Relaxed structures: Fm-3m KI(100) on P21/c LaVO4(001)

2 cells of KI(100) on 1 of LaVO4(001), with [010] along [100]; the film is strained by +3.5% and −4.4% in the plane and +0.4% along its normal. The learned potential PET-MAD placed the film on the substrate, for up to three pairs of terminations. DFT then relaxed up to 6 Å on each side of the interface, with the rest of the substrate held and the rest of the film rigid, and the same atoms of each slab alone.

The interface (12 I, 12 K, 12 La, 48 O and 12 V atoms), relaxed in r2SCAN+rVV10:
96
Lattice="6.707 0 0 0 7.2579 0 0 0 53.76" pbc="T T F"
O 3.799 4.621 7.155
O 3.355 1.456 7.748
O 1.444 6.176 7.825
V 2.485 4.872 8.191
O 1.301 3.582 8.378
La 5.758 4.83 8.566
O 5.638 7.222 8.605
La 1.194 1.166 8.915
V 4.459 1.186 8.95
O 5.48 2.527 9.346
O 3.42 5.187 9.609
O 3.435 0.877 10.291
O 1.069 6.583 10.57
O 5.733 4.795 11.097
O 0.88 2.116 11.15
V 6.675 6.089 11.745
La 3.283 6.136 11.839
O 3.135 3.654 12.08
O 5.528 0.034 12.161
La 5.341 2.502 12.238
V 1.964 2.448 12.423
O 2.899 1.128 12.989
O 1.052 5.652 12.965
O 0.87 2.857 13.649
O 5.294 4.401 13.869
O 3.265 6.13 14.529
O 5.112 1.606 14.553
V 4.216 4.827 15.111
La 0.826 4.766 15.272
O 0.661 7.24 15.415
O 3.056 3.611 15.493
La 2.89 1.137 15.635
V 6.207 1.198 15.796
O 0.452 2.501 16.378
O 5.312 5.235 16.354
O 5.13 0.772 17.038
O 2.847 6.486 17.258
O 2.665 2.023 17.942
O 0.817 4.757 17.918
V 1.769 6.06 18.5
La 5.086 6.121 18.661
O 4.921 3.647 18.804
O 0.608 0.018 18.882
La 0.443 2.492 19.025
V 3.76 2.431 19.186
O 2.865 5.652 19.743
O 4.712 1.128 19.767
O 2.682 2.857 20.428
O 0.4 4.401 20.647
O 0.217 1.606 21.332
O 5.077 6.13 21.308
V 6.042 4.832 21.89
La 2.672 4.792 22.064
O 2.443 0.016 22.181
O 4.887 3.613 22.271
La 4.682 1.107 22.422
V 1.272 1.209 22.591
O 0.456 5.25 23.11
O 2.168 2.539 23.216
O 0.14 0.71 23.753
O 4.49 6.257 23.953
O 4.399 1.844 24.712
O 2.5 4.729 25.122
V 3.506 6.107 25.341
O 6.603 3.625 25.398
La 0.096 6.091 25.394
O 2.293 0.064 25.554
La 2.167 2.432 25.827
V 5.489 2.418 25.914
O 6.561 1.202 26.522
O 4.628 5.997 26.583
O 4.346 2.979 27.015
I 0.605 4.7 28.658
K 3.929 4.791 28.921
K 6.245 1.085 29.119
I 2.876 1.005 29.188
K 0.2 4.744 32.444
I 3.548 4.739 32.472
K 3.299 1.117 32.574
I 6.65 1.115 32.564
K 0.071 1.112 36.025
I 3.425 1.112 36.025
I 0.071 4.741 36.025
K 3.425 4.741 36.025
I 0.071 1.112 39.546
K 3.425 1.112 39.546
K 0.071 4.741 39.546
I 3.425 4.741 39.546
I 3.432 1.116 43.04
I 0.079 4.745 43.04
K 0.077 1.119 43.064
K 3.43 4.747 43.064
K 3.427 1.117 46.517
K 0.074 4.746 46.517
I 0.073 1.12 46.581
I 3.427 4.748 46.581

The strained slab of Fm-3m KI(100) alone (12 I and 12 K atoms), relaxed in r2SCAN+rVV10:
24
Lattice="6.707 0 0 0 7.2579 0 0 0 30.72" pbc="T T F"
K 0.053 1.119 6.633
I 3.406 1.123 6.565
K 3.406 4.748 6.633
I 0.052 4.752 6.565
I 0.052 1.116 10.107
K 3.406 1.113 10.081
K 0.052 4.742 10.081
I 3.405 4.745 10.107
K 0.05 1.111 13.599
I 3.404 1.111 13.599
I 0.05 4.739 13.599
K 3.404 4.739 13.599
I 0.05 1.111 17.12
K 3.404 1.111 17.12
K 0.05 4.739 17.12
I 3.404 4.739 17.12
K 0.056 1.117 20.638
I 3.412 1.114 20.614
I 0.058 4.743 20.614
K 3.41 4.746 20.638
K 3.406 1.116 24.091
K 0.053 4.745 24.091
I 0.052 1.118 24.155
I 3.406 4.747 24.155
